Relaxed structures: Pm-3m BaSnO3(110) on Fd-3m MgAl2O4(110)

2 cells of BaSnO3(110) on 1 of MgAl2O4(110), with [1-10] along [1-10]; the film is strained by −2.2% and −2.2% in the plane and +1.5% along its normal. The learned potential PET-MAD placed the film on the substrate, for up to three pairs of terminations. DFT then relaxed up to 6 Å on each side of the interface, with the rest of the substrate held and the rest of the film rigid, and the same atoms of each slab alone.

The interface (28 Al, 14 Ba, 14 Mg, 98 O and 14 Sn atoms), relaxed in r2SCAN+rVV10:
168
Lattice="5.7005 0 0 0 8.0617 0 0 0 53.76" pbc="T T F"
O 3.697 4.549 6.629
O 2.929 1.198 6.834
Al 3.006 3.001 6.962
Mg 2.95 5.984 7.828
O 1.476 2.97 7.892
Mg 5.477 4.125 7.881
O 1.402 7.169 8.037
Al 1.571 0.89 8.108
O 4.378 7.204 8.145
Al 4.166 0.88 8.25
O 4.21 2.736 8.293
O 0.067 0.906 9.169
Al 0.059 6.991 9.321
O 2.78 1.151 9.451
O 0.004 5.119 9.549
Al 2.868 3.035 9.596
O 2.862 4.902 9.576
Mg 0.008 1.99 10.833
O 1.563 3.14 10.89
O 4.139 3.13 10.942
Al 1.419 5.048 10.857
Al 4.286 5.063 10.87
O 1.259 6.923 10.861
O 4.456 6.942 10.882
Mg 2.849 7.974 10.936
O 2.85 4.93 12.144
O 0 5.147 12.144
Al 2.85 3.023 12.297
Al 0 7.054 12.297
O 0 0.899 12.451
O 2.85 1.116 12.451
Al 1.425 1.008 13.723
Al 4.275 1.008 13.723
O 1.578 2.915 13.723
O 4.122 2.915 13.723
Mg 0 4.031 13.723
Mg 2.85 6.046 13.723
O 1.272 7.162 13.723
O 4.429 7.162 13.723
O 0 0.899 14.994
O 2.85 1.116 14.994
Al 2.85 3.023 15.148
Al 0 7.054 15.148
O 2.85 4.93 15.301
O 0 5.147 15.301
Mg 2.85 0 16.573
Mg 0 2.015 16.573
O 1.578 3.131 16.573
O 4.122 3.131 16.573
Al 1.425 5.039 16.573
Al 4.275 5.039 16.573
O 1.272 6.946 16.573
O 4.429 6.946 16.573
O 2.85 4.93 17.845
O 0 5.147 17.845
Al 2.85 3.023 17.998
Al 0 7.054 17.998
O 0 0.899 18.151
O 2.85 1.116 18.151
Al 1.425 1.008 19.423
Al 4.275 1.008 19.423
O 1.578 2.915 19.423
O 4.122 2.915 19.423
Mg 0 4.031 19.423
Mg 2.85 6.046 19.423
O 1.272 7.162 19.423
O 4.429 7.162 19.423
O 0 0.899 20.695
O 2.85 1.116 20.695
Al 2.85 3.023 20.848
Al 0 7.054 20.848
O 2.85 4.93 21.001
O 0 5.147 21.001
O 4.128 3.133 22.248
Mg 5.697 2.007 22.282
O 1.571 3.128 22.263
Al 1.418 5.054 22.274
Al 4.28 5.054 22.269
O 1.263 6.948 22.292
O 4.44 6.943 22.259
Mg 2.858 8.041 22.285
O 2.844 4.907 23.545
Al 2.856 3.019 23.618
O 0.002 5.138 23.569
O 2.853 1.157 23.847
Al 5.681 7.031 23.79
O 0.008 0.945 23.918
Al 1.449 0.973 25.043
O 4.142 2.914 25.038
O 4.321 7.207 24.995
Al 4.295 0.933 25.129
O 1.524 2.894 25.139
Mg 2.842 6.063 25.103
O 1.312 7.228 25.113
Mg 5.688 4.124 25.215
Al 2.93 3.103 26.287
O 2.668 1.167 26.477
O 2.545 4.834 26.649
O 5.32 1.068 26.718
O 5.376 4.845 26.985
Ba 0.908 6.961 27.776
O 3.578 2.952 28.027
Sn 3.84 0.911 28.19
Sn 3.829 5.034 28.236
O 3.756 7.013 28.279
Ba 0.801 2.965 28.385
O 2.336 0.967 29.611
O 2.316 4.959 29.635
O 5.172 1.034 29.713
O 5.123 4.889 29.799
Sn 0.947 0.932 31.143
O 0.953 2.958 31.189
Ba 3.766 2.961 31.216
Sn 0.94 4.993 31.157
O 0.916 6.998 31.168
Ba 3.778 6.998 31.151
O 2.365 0.947 32.636
O 5.216 0.947 32.636
O 2.365 4.978 32.636
O 5.216 4.978 32.636
Sn 3.791 0.947 34.116
Ba 0.94 2.963 34.116
O 3.791 2.963 34.116
Sn 3.791 4.978 34.116
Ba 0.94 6.994 34.116
O 3.791 6.994 34.116
O 2.365 0.947 35.596
O 5.216 0.947 35.596
O 2.365 4.978 35.596
O 5.216 4.978 35.596
Sn 0.94 0.947 37.075
O 0.94 2.963 37.075
Ba 3.791 2.963 37.075
Sn 0.94 4.978 37.075
O 0.94 6.994 37.075
Ba 3.791 6.994 37.075
O 2.365 0.947 38.555
O 5.216 0.947 38.555
O 2.365 4.978 38.555
O 5.216 4.978 38.555
Sn 3.791 0.947 40.035
Ba 0.94 2.963 40.035
O 3.791 2.963 40.035
Sn 3.791 4.978 40.035
Ba 0.94 6.994 40.035
O 3.791 6.994 40.035
O 2.365 0.947 41.515
O 5.216 0.947 41.515
O 2.365 4.978 41.515
O 5.216 4.978 41.515
Sn 0.939 0.946 43.004
O 0.95 2.962 42.998
Ba 3.766 2.96 42.953
Sn 0.939 4.977 43.004
O 0.95 6.993 42.998
Ba 3.766 6.991 42.953
O 5.092 0.947 44.316
O 5.092 4.978 44.316
O 2.255 0.947 44.614
O 2.255 4.978 44.614
Sn 3.852 0.946 45.895
Sn 3.852 4.977 45.895
Ba 0.814 2.962 46.124
O 3.473 2.962 46.062
Ba 0.814 6.992 46.124
O 3.473 6.993 46.062
O 5.334 0.946 47.158
O 5.334 4.976 47.158

The strained slab of Pm-3m BaSnO3(110) alone (14 Ba, 42 O and 14 Sn atoms), relaxed in r2SCAN+rVV10:
70
Lattice="5.7005 0 0 0 8.0617 0 0 0 33.6" pbc="T T F"
O 5.368 0.958 6.724
O 5.367 4.988 6.724
Ba 0.869 2.973 7.736
Ba 0.869 7.004 7.733
O 3.539 2.973 7.843
O 3.54 7.004 7.84
Sn 3.899 0.958 7.988
Sn 3.899 4.989 7.988
O 2.308 0.957 9.269
O 2.308 4.989 9.269
O 5.144 0.958 9.563
O 5.144 4.989 9.562
Sn 0.987 0.958 10.87
O 0.995 2.973 10.887
Ba 3.812 2.973 10.914
Sn 0.987 4.989 10.87
O 0.995 7.004 10.889
Ba 3.812 7.004 10.914
O 2.41 0.958 12.361
O 5.26 0.958 12.361
O 2.41 4.989 12.361
O 5.26 4.989 12.361
Sn 3.835 0.958 13.841
Ba 0.985 2.974 13.841
O 3.835 2.974 13.841
Sn 3.835 4.989 13.841
Ba 0.985 7.004 13.841
O 3.835 7.004 13.841
O 2.41 0.958 15.32
O 5.26 0.958 15.32
O 2.41 4.989 15.32
O 5.26 4.989 15.32
Sn 0.985 0.958 16.8
O 0.985 2.974 16.8
Ba 3.835 2.974 16.8
Sn 0.985 4.989 16.8
O 0.985 7.004 16.8
Ba 3.835 7.004 16.8
O 2.41 0.958 18.28
O 5.26 0.958 18.28
O 2.41 4.989 18.28
O 5.26 4.989 18.28
Sn 3.835 0.958 19.76
Ba 0.985 2.974 19.76
O 3.835 2.974 19.76
Sn 3.835 4.989 19.76
Ba 0.985 7.004 19.76
O 3.835 7.004 19.76
O 2.41 0.958 21.24
O 5.26 0.958 21.24
O 2.41 4.989 21.24
O 5.26 4.989 21.24
Sn 0.983 0.957 22.729
O 0.995 2.973 22.723
Ba 3.811 2.971 22.678
Sn 0.983 4.988 22.729
O 0.995 7.004 22.723
Ba 3.811 7.002 22.678
O 5.136 0.958 24.041
O 5.136 4.988 24.041
O 2.3 0.958 24.339
O 2.3 4.989 24.339
Sn 3.897 0.957 25.62
Sn 3.897 4.988 25.62
Ba 0.859 2.972 25.849
O 3.517 2.973 25.787
Ba 0.859 7.003 25.849
O 3.517 7.003 25.787
O 5.379 0.957 26.883
O 5.379 4.987 26.883
